Relaxed point defects in LiGa5S8 (C2)

Each is one defect in a periodic cell, named by the atoms that it adds and removes. Nearby atoms may have rearranged, and its site needn't be the most stable one. Unless it was free, the lattice is the bulk crystal's, which may come from another functional.

One interstitial Ga atom (Ga21Li4S32, charge +2, atomic moments summing to 0.7 μB), loosely relaxed in r2SCAN+rVV10:
57
Lattice="-7.4279 0 -7.4765 7.5102 0 -7.5067 7.469 -10.3517 -0.0151" pbc="T T T"
Ga 5.464 -7.8 -13.107
S 3.65 -6.541 -13.067
Ga 1.863 -2.619 -13.128
S -0.002 -1.391 -13.1
S 5.622 -3.808 -11.273
S 9.419 -9.11 -11.197
S 5.708 -9.047 -11.163
Ga 3.811 -5.292 -11.233
Ga 0.083 -5.191 -11.243
S 1.962 -3.863 -11.159
Ga 0.007 -0.206 -11.245
Ga -3.657 -0.014 -11.229
Ga 7.524 -5.053 -11.134
Ga 2.059 -7.747 -9.475
S 3.945 -6.6 -9.423
Ga -1.673 -2.624 -9.382
S -3.652 -1.403 -9.379
S 0.199 -1.422 -9.412
S 0.08 -6.532 -9.345
S 7.53 -6.491 -9.341
Ga 5.767 -2.592 -9.295
S 3.797 -1.337 -9.32
Ga 9.509 -7.696 -9.249
S 1.979 -9.22 -7.693
S 5.668 -8.971 -7.579
Li 3.83 -5.167 -7.601
Ga 0.06 -4.966 -7.577
Ga 11.257 -10.211 -7.497
S 13.103 -8.935 -7.537
Ga 7.538 -5.033 -7.471
S -1.807 -3.787 -7.478
S 1.95 -3.812 -7.526
S 9.4 -3.806 -7.54
Li 0.071 -0.057 -7.509
Li 7.408 -0.086 -7.539
Ga -3.523 -0.025 -7.513
S 9.392 -8.978 -7.438
S 5.685 -3.799 -7.414
Ga 1.858 -7.8 -5.77
Ga 1.834 -2.573 -5.662
Ga 5.69 -7.871 -5.64
S 3.845 -6.498 -5.61
S 7.582 -6.533 -5.637
S -0.152 -6.325 -5.576
S -3.654 -1.364 -5.604
S -0.062 -1.417 -5.591
S 3.814 -1.333 -5.635
S 9.342 -9.064 -3.883
S 5.622 -3.869 -3.868
S 5.705 -9.062 -3.669
Ga 3.783 -5.263 -3.672
S 1.961 -3.844 -3.689
Ga 0.064 -0.197 -3.741
Ga -3.608 -0.068 -3.712
S 3.919 -6.608 -1.926
S 0.158 -1.435 -1.902
Li 3.767 -5.214 -0.014

S in place of one Li atom (Ga20Li3S33, charge +1), loosely relaxed in r2SCAN+rVV10:
56
Lattice="-7.4279 0 -7.4765 7.5102 0 -7.5067 7.469 -10.3517 -0.0151" pbc="T T T"
Ga 1.924 -2.615 -13.176
Ga 5.605 -7.68 -13.104
S 3.7 -6.552 -13.109
S -0.107 -1.561 -12.936
S 9.372 -9.021 -11.356
Ga 3.801 -5.304 -11.26
S 5.634 -3.848 -11.346
Ga 3.791 -10.323 -11.25
S 5.707 -9.018 -11.218
Ga 0.061 -5.157 -11.239
S 1.967 -3.845 -11.205
Ga 0.08 -0.076 -11.2
Ga 9.446 -7.778 -9.366
S 3.939 -6.535 -9.424
S 7.494 -6.503 -9.383
Ga 5.699 -2.655 -9.359
Ga -1.729 -2.591 -9.358
S 0.173 -1.421 -9.443
S -3.669 -1.296 -9.359
S 3.79 -1.313 -9.376
Ga 2.069 -7.73 -9.318
S 0.084 -6.473 -9.349
S 12.97 -8.892 -7.582
S 9.364 -3.786 -7.591
Ga 11.125 -10.238 -7.514
Ga 3.788 -10.135 -7.536
S 1.93 -8.962 -7.494
S 5.688 -8.967 -7.531
S 9.292 -8.992 -7.489
Li 3.763 -5.214 -7.487
Ga 7.517 -5.062 -7.512
Ga 0.055 -5.001 -7.508
S 1.913 -3.759 -7.52
S 5.656 -3.821 -7.459
Li 0.004 -0.122 -7.469
S -1.803 -3.76 -7.449
S 6.84 -0.455 -7.435
Ga 5.561 -7.755 -5.657
S -3.696 -1.289 -5.654
S 3.662 -6.595 -5.58
S 0.069 -6.48 -5.641
S 7.53 -6.493 -5.639
Ga 1.815 -2.599 -5.611
S 3.777 -1.304 -5.64
S -0.074 -1.416 -5.479
Ga 3.766 -10.336 -3.773
S 9.352 -8.979 -3.836
S 5.567 -3.889 -3.809
S 5.666 -9.024 -3.677
Ga 3.759 -5.361 -3.738
Ga 0.025 -5.157 -3.747
S 1.935 -3.873 -3.667
Ga 0.066 -0.048 -3.739
S 3.826 -6.604 -1.893
S 0.129 -1.435 -1.896
Li 3.752 -5.174 -0.032

S in place of one Li atom (Ga20Li3S33, charge +3), loosely relaxed in r2SCAN+rVV10:
56
Lattice="-7.4279 0 -7.4765 7.5102 0 -7.5067 7.469 -10.3517 -0.0151" pbc="T T T"
S 0.05 -1.242 -13.346
Ga 2.019 -2.723 -13.224
Ga 5.541 -7.629 -13.122
S 3.652 -6.487 -13.09
S 9.375 -8.994 -11.34
S 5.632 -3.828 -11.276
Ga 3.783 -10.31 -11.232
Ga 7.487 -10.282 -11.244
Ga 11.254 -10.348 -11.224
S 5.65 -8.944 -11.208
Ga 3.778 -5.283 -11.222
Ga 7.531 -5.163 -11.223
S 1.912 -3.824 -11.215
S 0.15 -1.451 -9.649
S 3.912 -6.531 -9.374
S 7.474 -6.528 -9.367
Ga -1.753 -2.634 -9.418
S -3.704 -1.325 -9.36
Ga 9.449 -7.766 -9.322
Ga 2.015 -7.671 -9.332
S 0.037 -6.48 -9.316
Ga 5.64 -2.7 -9.27
S 3.782 -1.328 -9.32
S 9.352 -3.816 -7.651
S 5.707 -9 -7.561
S 12.928 -8.854 -7.57
Ga 3.93 -10.308 -7.503
Ga 11.13 -10.245 -7.464
S 9.293 -9.007 -7.46
Li 3.755 -5.155 -7.463
Ga 7.505 -5.105 -7.499
Ga 0.042 -4.966 -7.486
S -1.809 -3.714 -7.466
S 1.894 -3.718 -7.539
Li 0.044 -0.208 -7.544
S 5.678 -3.799 -7.352
S 2.076 -8.929 -7.343
Ga 5.572 -7.785 -5.674
S 3.657 -6.636 -5.635
S 0.026 -6.452 -5.631
S 7.541 -6.534 -5.633
Ga 1.828 -2.608 -5.601
S -3.655 -1.34 -5.597
S 3.791 -1.307 -5.597
S -0.076 -1.435 -5.448
S 5.558 -3.899 -3.88
S 9.328 -8.98 -3.766
Ga 3.733 -5.39 -3.772
Ga 7.456 -5.19 -3.77
Ga 0.033 -0.033 -3.75
S 5.642 -9.028 -3.673
S 1.936 -3.888 -3.667
S 3.839 -6.611 -1.91
S 0.158 -1.461 -1.854
Li 3.774 -5.169 -0.057
S 0.086 -0.053 -0.064

S in place of one Li atom (Ga20Li3S33, charge -1), loosely relaxed in r2SCAN+rVV10:
56
Lattice="-7.4279 0 -7.4765 7.5102 0 -7.5067 7.469 -10.3517 -0.0151" pbc="T T T"
Li 3.764 -5.104 -14.982
Ga 1.752 -2.488 -13.087
S -0.037 -1.223 -13.06
Ga 5.508 -7.705 -13.041
S 3.707 -6.393 -13.017
S 9.39 -8.981 -11.27
Ga 3.826 -10.334 -11.208
Ga 11.265 -10.347 -11.185
Ga 0.081 -5.168 -11.189
Ga 3.793 -5.198 -11.156
Ga 0.075 -0.098 -11.195
S 5.694 -8.996 -11.098
S 1.924 -3.803 -11.147
S 5.623 -3.704 -11.098
Ga 2.021 -7.827 -9.352
S 3.87 -6.568 -9.398
S 0.217 -1.381 -9.386
Ga 9.498 -7.703 -9.339
S 0.048 -6.537 -9.339
S 7.529 -6.427 -9.339
Ga -1.646 -2.574 -9.315
S -3.581 -1.327 -9.317
S 3.509 -1.269 -9.257
Ga 5.49 -2.524 -9.042
S 6.864 -0.832 -8.669
Li 7.503 -10.287 -7.609
S 1.779 -9.125 -7.57
S 1.919 -3.891 -7.584
Ga 3.716 -10.191 -7.464
Ga 11.175 -10.096 -7.451
S 5.591 -8.959 -7.518
Ga 0.03 -5.087 -7.474
S 9.275 -3.737 -7.485
S 13.047 -8.909 -7.411
S 9.323 -8.84 -7.422
Li 3.717 -5.37 -7.425
Ga 7.455 -5.027 -7.432
S -1.799 -3.81 -7.45
S 5.523 -3.931 -7.295
Ga 1.823 -2.602 -5.761
S -0.05 -1.403 -5.802
Ga 5.584 -7.849 -5.579
S 7.511 -6.511 -5.586
S -3.724 -1.305 -5.573
S 3.753 -1.291 -5.634
S 3.685 -6.695 -5.509
S -0.013 -6.44 -5.536
S 9.411 -8.968 -3.928
Ga 0.207 -0.21 -3.945
Ga 3.834 -5.349 -3.753
S 1.999 -3.916 -3.828
S 5.63 -3.852 -3.804
S 5.766 -9.171 -3.67
Ga -0.002 -5.049 -3.681
S 0.753 -1.715 -2.395
S 3.875 -6.52 -1.864

S in place of one Li atom (Ga20Li3S33, charge -3), loosely relaxed in r2SCAN+rVV10:
56
Lattice="-7.4279 0 -7.4765 7.5102 0 -7.5067 7.469 -10.3517 -0.0151" pbc="T T T"
Ga 1.72 -2.071 -13.493
Ga 5.576 -7.966 -13.064
S 3.739 -6.628 -13.076
S -0.394 -1.671 -12.755
S 9.425 -9.081 -11.268
Ga 3.702 -5.324 -11.284
Ga 7.512 -5.246 -11.293
S 5.604 -3.951 -11.323
S 1.977 -3.807 -11.345
Ga 0.105 -5.072 -11.225
Ga 0.046 -0.129 -11.183
S 6.151 -8.73 -10.984
Ga 1.871 -7.797 -9.452
S 3.742 -1.368 -9.466
S 3.771 -6.599 -9.444
S -0.064 -6.494 -9.383
Ga 5.714 -2.603 -9.415
S -3.64 -1.184 -9.42
Ga 9.482 -7.846 -9.32
S 7.575 -6.454 -9.318
Ga -1.781 -2.503 -9.306
S 0.164 -1.405 -9.319
Ga 4.028 -10.249 -7.59
S 1.773 -3.892 -7.606
S 5.6 -3.86 -7.556
S 9.353 -3.67 -7.589
S 13.03 -9.083 -7.523
S 5.793 -8.88 -7.516
Li 3.693 -5.234 -7.524
Ga -0.091 -5.075 -7.519
Ga 7.533 -4.948 -7.523
S -1.906 -3.786 -7.456
Ga 3.755 -0.017 -7.495
S 9.386 -9.047 -7.445
S 2.261 -8.812 -7.432
Li 11.157 -5.175 -7.441
Li 0.068 -0.059 -7.442
S 0.895 -10.268 -6.646
S 3.743 -1.661 -5.887
S 0.004 -6.519 -5.703
Ga 1.75 -2.642 -5.749
S -3.568 -1.321 -5.659
Ga 5.587 -7.725 -5.612
S 7.506 -6.396 -5.645
S -0.123 -1.433 -5.579
S 3.701 -6.527 -5.546
Ga 11.297 -9.955 -4.272
S 8.979 -8.936 -3.853
Ga 3.79 -10.342 -3.805
S 1.87 -3.897 -3.755
S 5.624 -9.024 -3.694
Ga 3.72 -5.328 -3.672
S 5.533 -3.898 -3.712
Ga -0.057 -0.182 -3.717
S 0.032 -1.405 -1.908
S 3.808 -6.566 -1.831

S in place of one Ga atom (Ga19Li4S33, charge +3), loosely relaxed in r2SCAN+rVV10:
56
Lattice="-7.4279 0 -7.4765 7.5102 0 -7.5067 7.469 -10.3517 -0.0151" pbc="T T T"
Ga 1.978 -2.628 -13.151
S 0.049 -1.504 -13.135
Ga 5.731 -7.958 -12.996
S 3.586 -6.959 -12.638
S 9.205 -9.107 -11.456
S 5.617 -3.87 -11.422
Ga 11.15 -10.265 -11.274
Ga 3.9 -10.276 -11.227
Ga 0.058 -5.104 -11.232
S 1.999 -3.852 -11.157
Ga 0.064 -0.365 -11.235
S 5.848 -9.121 -11.057
Ga 3.824 -5.253 -11.013
Ga 9.334 -7.957 -9.507
Ga 5.688 -2.568 -9.48
S 0.134 -6.451 -9.36
S 7.568 -6.483 -9.368
S -3.759 -1.266 -9.355
S 3.761 -1.275 -9.398
Ga 2.169 -7.586 -9.334
Ga -1.843 -2.636 -9.321
S 0.088 -1.512 -9.339
S 4.069 -6.464 -9.205
S 1.889 -9.001 -7.648
Ga 3.782 -10.173 -7.501
Ga 11.246 -10.228 -7.517
S 9.399 -8.946 -7.523
S 13.094 -8.947 -7.502
Li 11.23 -5.611 -7.499
Ga 0.001 -5.011 -7.488
Ga 7.546 -4.991 -7.512
Li 3.772 -4.902 -7.506
S -1.968 -3.956 -7.491
S 9.516 -3.936 -7.514
S 1.79 -3.668 -7.463
S 5.747 -3.659 -7.544
S 5.663 -8.981 -7.353
Li 0.053 -0.056 -7.448
S 3.481 -6.449 -5.794
Ga 5.384 -7.567 -5.667
S -0.009 -6.487 -5.623
S 7.422 -6.432 -5.636
S -3.616 -1.255 -5.605
S 3.777 -1.273 -5.6
Ga 1.85 -2.567 -5.529
S -0.094 -1.392 -5.405
S 9.803 -8.47 -4.173
Ga 3.736 -5.247 -3.982
S 5.556 -3.837 -3.851
S 0.008 -0.15 -3.767
Ga 0.02 -5.173 -3.745
S 1.934 -3.869 -3.589
S 5.166 -8.466 -3.359
S 3.968 -6.954 -2.353
S 0.118 -1.385 -2.128
Li -0.017 -0.07 -0.07

S in place of one Ga atom (Ga19Li4S33, charge +1), relaxed in r2SCAN+rVV10:
56
Lattice="-7.4279 0 -7.4765 7.5102 0 -7.5067 7.469 -10.3517 -0.0151" pbc="T T T"
Li 3.803 -5.157 -14.982
Ga 5.599 -7.786 -13.149
S 3.72 -6.574 -13.096
Ga 1.836 -2.582 -13.134
S -0.029 -1.372 -13.084
S 5.63 -3.894 -11.385
Ga 11.167 -10.286 -11.292
S 9.295 -8.986 -11.332
Ga 3.779 -5.34 -11.252
Ga 3.877 -10.291 -11.2
S 5.758 -9 -11.17
Ga 0.059 -5.168 -11.234
Ga 7.531 -5.216 -11.25
S 1.961 -3.867 -11.198
Ga 0.062 -0.131 -11.238
Ga 5.636 -2.656 -9.464
S 3.939 -6.476 -9.356
S 0.161 -1.385 -9.399
S 3.767 -1.307 -9.393
Ga 9.469 -7.786 -9.346
Ga 2.103 -7.744 -9.342
S 0.094 -6.498 -9.348
S 7.507 -6.504 -9.343
Ga -1.71 -2.587 -9.343
S -3.675 -1.314 -9.341
S 13.106 -9 -7.555
S 9.343 -3.738 -7.582
Ga 3.776 -10.217 -7.491
Ga 11.243 -10.231 -7.509
S 1.92 -8.981 -7.484
S 5.629 -8.974 -7.482
S 9.381 -9.001 -7.463
Li 3.794 -5.064 -7.486
Ga 0.043 -5.048 -7.495
Ga 7.512 -5.03 -7.504
S 1.862 -3.716 -7.53
S 5.705 -3.684 -7.5
Li 0.019 -0.038 -7.467
S -1.793 -3.762 -7.43
Ga 5.44 -7.732 -5.627
S 0.055 -6.507 -5.644
S 3.599 -6.47 -5.63
S 7.454 -6.485 -5.646
Ga 1.924 -2.687 -5.567
S -3.704 -1.314 -5.608
S 3.77 -1.309 -5.596
S -0.101 -1.513 -5.457
S 9.565 -8.882 -3.869
S 5.588 -3.859 -3.81
S 0 -0.269 -3.837
Ga 3.772 -5.334 -3.735
S 5.401 -8.881 -3.62
S 1.918 -3.89 -3.621
S 0.114 -1.421 -2.151
S 3.853 -6.588 -1.899
Li 0.02 -0.038 -0.059

S in place of one Ga atom (Ga19Li4S33, charge +2, atomic moments summing to 0.7 μB), relaxed in r2SCAN+rVV10:
56
Lattice="-7.4279 0 -7.4765 7.5102 0 -7.5067 7.469 -10.3517 -0.0151" pbc="T T T"
Ga 5.634 -7.834 -13.092
Ga 1.899 -2.603 -13.144
S 0.001 -1.438 -13.105
S 3.671 -6.707 -12.964
S 9.265 -9.041 -11.383
S 5.639 -3.883 -11.411
Ga 11.165 -10.287 -11.285
Ga 3.868 -10.274 -11.202
Ga 3.803 -5.32 -11.195
Ga 7.533 -5.212 -11.246
Ga 0.061 -5.117 -11.228
S 1.992 -3.855 -11.182
Ga 0.052 -0.223 -11.242
S 5.782 -9.042 -11.132
Ga 5.633 -2.655 -9.473
Ga 9.437 -7.851 -9.418
Ga 2.113 -7.683 -9.36
S 0.104 -6.46 -9.353
S 0.123 -1.44 -9.382
S 3.768 -1.302 -9.392
S 3.982 -6.477 -9.322
S 7.539 -6.503 -9.346
Ga -1.777 -2.604 -9.33
S -3.72 -1.286 -9.337
S 9.417 -3.808 -7.57
Ga 3.781 -10.185 -7.494
Ga 11.248 -10.23 -7.509
S 1.91 -8.973 -7.546
S 9.391 -8.982 -7.492
S 13.11 -8.993 -7.528
Li 11.235 -5.367 -7.522
Ga 0.017 -5.027 -7.483
Li 3.769 -5.01 -7.51
Ga 7.534 -5.017 -7.507
S 1.816 -3.673 -7.486
S 5.722 -3.681 -7.515
Li 0.036 -0.032 -7.488
S 5.652 -8.969 -7.427
S -1.873 -3.826 -7.439
S 3.567 -6.465 -5.693
Ga 5.44 -7.661 -5.631
S 0.039 -6.499 -5.637
S 7.455 -6.452 -5.631
S -3.663 -1.286 -5.613
S 3.772 -1.291 -5.588
Ga 1.911 -2.646 -5.526
S -0.097 -1.424 -5.422
S 9.578 -8.769 -3.974
Ga 3.76 -5.311 -3.822
S 5.564 -3.843 -3.825
S -0.025 -0.212 -3.791
S 1.92 -3.884 -3.589
S 5.379 -8.769 -3.519
S 3.932 -6.769 -2.092
S 0.089 -1.38 -2.134
Li 0.019 -0.038 -0.028

Li in place of one S atom (Ga20Li5S31, charge +1), relaxed in r2SCAN+rVV10:
56
Lattice="-7.4279 0 -7.4765 7.5102 0 -7.5067 7.469 -10.3517 -0.0151" pbc="T T T"
Li 3.848 -5.217 -14.957
Ga 5.547 -7.751 -13.167
S 3.655 -6.579 -13.051
Ga 1.837 -2.537 -13.048
S -0.062 -1.388 -13.03
S 5.606 -3.828 -11.394
Ga 11.182 -10.241 -11.256
S 9.291 -8.951 -11.343
Ga 7.441 -5.178 -11.303
S 5.63 -9.005 -11.206
Ga 3.782 -5.309 -11.214
Ga 0.016 -0.087 -11.218
S 1.946 -3.845 -11.145
Ga 5.945 -2.268 -9.623
Ga 9.431 -7.74 -9.358
S 3.83 -6.564 -9.373
S 0.009 -6.486 -9.37
S 7.474 -6.448 -9.375
Ga -1.675 -2.606 -9.355
S 0.154 -1.341 -9.387
S 3.802 -1.278 -9.414
Ga 1.957 -7.781 -9.338
S -3.631 -1.259 -9.348
S 5.785 -3.514 -7.704
Ga 11.19 -10.194 -7.551
S 13.056 -8.959 -7.586
S 1.811 -9.065 -7.487
S 9.339 -8.954 -7.479
S 5.586 -8.926 -7.539
Ga 0.037 -5.023 -7.513
Li 3.886 -5.04 -7.535
Ga 7.47 -4.972 -7.546
S -1.821 -3.777 -7.466
S 1.894 -3.773 -7.548
S 9.396 -3.78 -7.468
Li 7.379 -0.08 -7.483
Ga 3.747 -10.165 -7.445
Li -0.021 -0.001 -7.445
S 0.02 -6.507 -5.665
S 7.472 -6.428 -5.687
Ga 1.755 -2.532 -5.706
S 3.733 -1.293 -5.655
Ga 5.524 -7.744 -5.64
S 3.668 -6.489 -5.631
S -3.722 -1.276 -5.589
S -0.125 -1.382 -5.531
Ga 11.152 -10.292 -3.812
Ga 7.476 -5.143 -3.772
S 1.86 -3.869 -3.76
S 5.57 -3.833 -3.844
S 9.135 -9.195 -3.712
S 5.61 -9.023 -3.677
Ga 3.766 -5.318 -3.745
Ga -0.215 -0.385 -3.516
S 3.801 -6.541 -1.904
Li 1.678 -2.388 -1.849

Li in place of one S atom (Ga20Li5S31, charge +3), relaxed in r2SCAN+rVV10:
56
Lattice="-7.4279 0 -7.4765 7.5102 0 -7.5067 7.469 -10.3517 -0.0151" pbc="T T T"
Li 7.459 -10.294 -14.771
Ga 5.582 -7.761 -13.193
S 3.678 -6.602 -13.151
Ga 1.845 -2.553 -13.057
S -0.062 -1.429 -13.021
S 5.571 -3.886 -11.376
Ga 3.872 -10.276 -11.28
S 9.369 -9 -11.325
Ga 3.708 -5.407 -11.306
Ga 7.477 -5.235 -11.258
S 5.741 -8.984 -11.211
Ga 0.033 -5.131 -11.221
S 1.962 -3.871 -11.157
Ga 0.086 -0.121 -11.216
S 3.897 -6.519 -9.383
S 7.465 -6.512 -9.354
Ga 5.155 -2.997 -9.376
S 0.195 -1.404 -9.406
S 3.756 -1.251 -9.387
S -3.602 -1.223 -9.354
Ga 9.455 -7.788 -9.333
Ga 1.996 -7.664 -9.267
S 0.017 -6.462 -9.33
Ga -1.665 -2.608 -9.344
S 13.06 -8.96 -7.623
Ga 11.202 -10.173 -7.466
Ga 3.792 -10.15 -7.457
S 1.861 -9.048 -7.52
S 9.302 -9.018 -7.46
S 5.648 -8.936 -7.502
Li -3.63 -5.183 -7.493
Ga 7.499 -5.084 -7.52
Ga 0.041 -4.995 -7.482
S 9.368 -3.82 -7.463
S 1.899 -3.731 -7.543
Li -0.037 -0.128 -7.479
Li 3.772 -5.147 -7.433
S -1.802 -3.732 -7.416
S 5.714 -3.673 -7.403
Ga 5.475 -7.655 -5.68
S 0.035 -6.498 -5.65
Ga 1.819 -2.549 -5.664
S 3.572 -6.541 -5.583
S 7.476 -6.467 -5.635
S -3.681 -1.31 -5.631
S 3.766 -1.303 -5.621
S -0.152 -1.46 -5.384
Ga 7.553 -9.988 -4.286
Ga 3.759 -10.293 -3.814
S 9.426 -8.904 -3.818
S 5.548 -3.854 -3.816
S 5.665 -8.925 -3.674
Ga 3.76 -5.352 -3.71
S 1.863 -3.892 -3.733
S 3.823 -6.588 -1.881
Li 1.805 -2.459 -1.843

Li in place of one S atom (Ga20Li5S31, charge -1), loosely relaxed in r2SCAN+rVV10:
56
Lattice="-7.4279 0 -7.4765 7.5102 0 -7.5067 7.469 -10.3517 -0.0151" pbc="T T T"
Ga 5.947 -7.171 -13.528
S 3.807 -6.534 -13.107
Ga 1.812 -2.541 -13.102
S -0.041 -1.321 -13.056
S 5.708 -8.932 -11.352
Ga 7.463 -5.632 -11.418
Ga 3.851 -10.255 -11.316
Ga 3.818 -5.263 -11.283
S 5.669 -3.915 -11.319
Ga 11.255 -10.311 -11.223
S 9.334 -8.994 -11.215
Ga 0.039 -5.105 -11.243
S 1.954 -3.824 -11.175
Ga -0.051 -0.073 -11.204
S -0.035 -6.535 -9.503
Ga 1.953 -7.697 -9.446
S 3.835 -6.527 -9.43
Ga 5.766 -2.624 -9.421
S 0.15 -1.364 -9.393
S -3.69 -1.231 -9.38
Ga -1.735 -2.551 -9.316
S 3.808 -1.299 -9.346
Ga 9.459 -7.695 -9.218
S 7.493 -6.527 -9.18
S 13.136 -8.932 -7.567
Li 3.691 -5.108 -7.575
Ga 3.763 -10.183 -7.513
S 1.852 -8.947 -7.537
S 5.599 -8.922 -7.532
Li 11.129 -5.13 -7.524
Ga 7.468 -4.989 -7.492
S -1.957 -3.724 -7.457
S 5.602 -3.746 -7.482
S 9.299 -3.705 -7.528
Li 0.026 0.001 -7.492
Li 7.449 -0.04 -7.538
Ga 11.301 -10.193 -7.45
S 9.409 -9.001 -7.415
Ga -0.361 -5.367 -7.404
S 1.593 -4.112 -7.334
Li 1.571 -7.443 -5.651
Ga 5.573 -7.736 -5.636
S 3.746 -6.426 -5.585
S 7.512 -6.433 -5.633
Ga 1.687 -2.707 -5.573
S -0.112 -1.371 -5.593
S 3.687 -1.366 -5.633
S -3.737 -1.247 -5.611
S 9.317 -9.007 -3.876
S 5.563 -3.793 -3.813
Ga 0.025 -0.123 -3.767
S 5.64 -9.011 -3.707
Ga 3.705 -5.208 -3.675
S 1.828 -3.919 -3.611
S 3.852 -6.547 -1.896
S 0.109 -1.374 -1.937

Li in place of one S atom (Ga20Li5S31, charge -3), relaxed in r2SCAN+rVV10:
56
Lattice="-7.4279 0 -7.4765 7.5102 0 -7.5067 7.469 -10.3517 -0.0151" pbc="T T T"
Li 3.831 -5.209 -14.947
Ga 6.15 -7.567 -13.248
S 3.936 -6.643 -13.1
Ga 1.832 -2.599 -13.1
S -0.006 -1.343 -13.056
S 9.291 -8.984 -11.267
Ga 3.857 -5.354 -11.32
S 5.604 -3.881 -11.332
Ga 3.788 -10.329 -11.204
Ga 11.207 -10.304 -11.215
S 5.631 -9.054 -11.214
Ga 0.056 -5.197 -11.201
S 1.975 -3.909 -11.205
Ga -0.065 -0.106 -11.191
Ga 1.925 -7.694 -9.407
S 0.018 -6.464 -9.357
S 3.826 -6.542 -9.406
Ga 5.686 -2.646 -9.431
S 0.154 -1.384 -9.383
S 3.701 -1.336 -9.379
Ga 9.392 -7.649 -9.288
S 7.488 -6.42 -9.32
S -3.689 -1.329 -9.273
Ga -1.702 -2.628 -9.239
S 13.049 -8.994 -7.645
Li 3.713 -5.073 -7.566
Li 7.46 -10.344 -7.515
Ga 3.752 -10.221 -7.487
Ga 11.232 -10.186 -7.513
S 1.851 -8.994 -7.528
S 9.344 -8.969 -7.481
S 5.565 -8.919 -7.521
Ga 7.485 -5.035 -7.536
S 9.358 -3.788 -7.506
S 1.862 -3.691 -7.538
S 5.64 -3.748 -7.471
Li 7.393 -0.038 -7.541
S -1.824 -3.809 -7.403
Ga 0.062 -5.225 -7.045
Li 1.286 -7.376 -5.709
Ga 5.492 -7.708 -5.643
S 7.454 -6.462 -5.648
S 3.634 -6.424 -5.593
Ga 1.846 -2.591 -5.622
S -0.056 -1.352 -5.592
S -3.731 -1.273 -5.591
S 3.761 -1.266 -5.63
Ga 0.086 -5.444 -4.228
S 9.283 -9.028 -3.83
S 5.623 -3.818 -3.781
Ga -0.017 -0.119 -3.759
S 5.606 -8.997 -3.717
Ga 3.705 -5.152 -3.701
S 1.995 -3.691 -3.622
S 3.815 -6.532 -1.944
S 0.036 -1.385 -1.934

Li in place of one S atom (Ga20Li5S31, charge +2, atomic moments summing to 0.6 μB), relaxed in r2SCAN+rVV10:
56
Lattice="-7.4279 0 -7.4765 7.5102 0 -7.5067 7.469 -10.3517 -0.0151" pbc="T T T"
Li 7.48 -10.278 -14.84
Ga 5.582 -7.765 -13.172
S 3.683 -6.597 -13.148
Ga 1.843 -2.549 -13.065
S -0.054 -1.403 -13.055
S 5.572 -3.881 -11.373
S 9.357 -9.011 -11.314
Ga 3.715 -5.411 -11.298
Ga 3.875 -10.279 -11.236
S 5.754 -8.995 -11.193
Ga 0.034 -5.163 -11.205
Ga 7.485 -5.221 -11.244
S 1.952 -3.885 -11.176
Ga 0.081 -0.118 -11.231
Ga 5.133 -3 -9.375
S 0.202 -1.435 -9.442
S 3.725 -1.268 -9.367
Ga 9.447 -7.8 -9.327
Ga 2.054 -7.703 -9.259
S 0.056 -6.493 -9.315
S 3.916 -6.468 -9.349
S 7.462 -6.51 -9.341
Ga -1.66 -2.635 -9.334
S -3.578 -1.257 -9.32
S 13.049 -8.958 -7.604
S 9.288 -9.063 -7.465
S 5.643 -8.955 -7.469
Li -3.653 -5.17 -7.481
Ga 7.486 -5.075 -7.513
Ga 0.066 -5.013 -7.485
S 9.35 -3.795 -7.489
S 1.918 -3.744 -7.534
Li -0.059 -0.222 -7.493
Ga 3.793 -10.177 -7.433
Ga 11.207 -10.199 -7.445
S 1.893 -9.018 -7.449
Li 3.804 -5.112 -7.406
S -1.792 -3.773 -7.421
S 5.725 -3.638 -7.397
Ga 1.792 -2.516 -5.674
Ga 5.411 -7.69 -5.612
S 0.035 -6.494 -5.633
S 3.545 -6.509 -5.583
S 7.432 -6.46 -5.635
S -3.692 -1.324 -5.601
S 3.782 -1.309 -5.597
S -0.139 -1.484 -5.362
Ga 7.587 -9.666 -4.872
Ga 3.772 -10.276 -3.786
S 5.55 -3.876 -3.803
S 5.626 -8.959 -3.679
S 9.483 -8.979 -3.693
Ga 3.742 -5.353 -3.696
S 1.867 -3.887 -3.73
S 3.803 -6.579 -1.858
Li 1.763 -2.4 -1.883

Li in place of one S atom (Ga20Li5S31, charge -2, atomic moments summing to 0.6 μB), relaxed in r2SCAN+rVV10:
56
Lattice="-7.4279 0 -7.4765 7.5102 0 -7.5067 7.469 -10.3517 -0.0151" pbc="T T T"
Ga 6.027 -7.44 -13.442
S 3.876 -6.598 -13.128
Ga 1.827 -2.575 -13.106
S -0.02 -1.339 -13.055
S 5.675 -8.98 -11.351
Ga 3.817 -10.285 -11.269
Ga 3.863 -5.326 -11.316
S 5.646 -3.897 -11.327
Ga 11.223 -10.312 -11.226
S 9.308 -8.993 -11.238
Ga 0.06 -5.143 -11.212
S 1.987 -3.875 -11.2
Ga -0.059 -0.09 -11.203
Ga 1.927 -7.693 -9.429
S -0.017 -6.497 -9.423
S 3.828 -6.545 -9.428
Ga 5.712 -2.638 -9.43
S 0.141 -1.363 -9.383
S 3.729 -1.336 -9.379
Ga 9.42 -7.664 -9.252
S 7.491 -6.46 -9.261
Ga -1.724 -2.59 -9.264
S -3.682 -1.262 -9.318
S 13.072 -8.993 -7.685
Li 3.688 -5.098 -7.58
Li 7.47 -10.333 -7.508
Ga 3.748 -10.188 -7.493
Ga 11.244 -10.205 -7.507
S 1.839 -8.958 -7.524
S 5.573 -8.908 -7.528
Li 11.173 -5.167 -7.505
Ga 7.46 -5.009 -7.513
S 5.601 -3.747 -7.477
S 9.314 -3.745 -7.526
Li 7.418 -0.045 -7.539
S 9.372 -8.976 -7.446
S 1.683 -3.932 -7.419
S -1.921 -3.76 -7.412
Ga -0.218 -5.342 -7.166
S 3.716 -1.315 -5.651
Ga 5.515 -7.718 -5.634
Li 1.433 -7.415 -5.638
S 3.674 -6.416 -5.583
S 7.461 -6.441 -5.634
Ga 1.767 -2.644 -5.598
S -0.083 -1.356 -5.597
S -3.733 -1.261 -5.607
Ga 0.119 -5.475 -4.056
S 9.289 -9.017 -3.853
S 5.608 -3.799 -3.791
Ga -0.007 -0.118 -3.764
S 5.61 -9.005 -3.71
Ga 3.71 -5.157 -3.688
S 1.956 -3.728 -3.581
S 3.828 -6.532 -1.928
S 0.057 -1.379 -1.937
